Relaxed point defects in Ag3SbTe4 (I-42m)

Each is one defect in a periodic cell, named by the atoms that it adds and removes. Nearby atoms may have rearranged, and its site needn't be the most stable one. Unless it was free, the lattice is the bulk crystal's, which may come from another functional.

One Te vacancy (Ag18Sb6Te23), relaxed in r2SCAN+rVV10:
47
Lattice="-9.6246 3.2082 -6.3223 -3.2082 9.6246 6.3223 -12.8328 6.4164 -25.2893" pbc="T T T"
Ag -18.949 9.303 -28.018
Ag -22.843 13.124 -27.972
Ag -19.256 12.836 -25.266
Sb -22.47 16.043 -25.294
Sb -16.058 9.625 -25.246
Te -17.744 8.029 -23.701
Te -14.543 7.851 -20.623
Te -17.574 11.285 -20.631
Te -20.751 14.541 -20.623
Ag -16.477 15.614 -19.322
Ag -16.068 9.556 -19.034
Sb -19.285 12.789 -19.024
Sb -12.828 6.434 -18.936
Te -14.436 11.153 -17.418
Te -11.223 8.047 -17.322
Te -17.737 14.321 -17.307
Ag -16.051 12.686 -15.889
Ag -19.439 15.955 -15.909
Ag -12.762 9.743 -15.781
Ag -9.615 6.458 -15.744
Te -11.233 4.798 -14.281
Te -14.567 14.385 -14.295
Te -14.421 8.195 -14.231
Ag -12.853 6.466 -12.751
Ag -12.88 12.821 -12.73
Te -14.462 11.155 -11.153
Te -11.239 7.983 -11.067
Te -8.032 4.818 -11.011
Te -17.618 14.453 -10.998
Ag -12.803 9.674 -9.585
Ag -15.948 12.804 -9.586
Ag -6.275 3.36 -9.503
Ag -9.509 6.563 -9.495
Te -11.124 4.942 -7.924
Te -11.239 11.158 -7.881
Te -7.884 7.958 -7.822
Ag -9.513 9.611 -6.325
Sb -12.828 12.838 -6.332
Sb -6.588 6.159 -6.098
Te -11.187 8.04 -4.716
Te -4.741 4.901 -1.606
Te -7.948 8.076 -1.629
Te -11.12 11.36 -1.636
Te -4.811 8.055 1.62
Te -8.025 11.293 1.564
Ag -6.315 9.802 3.136
Ag -3.1 6.526 3.157
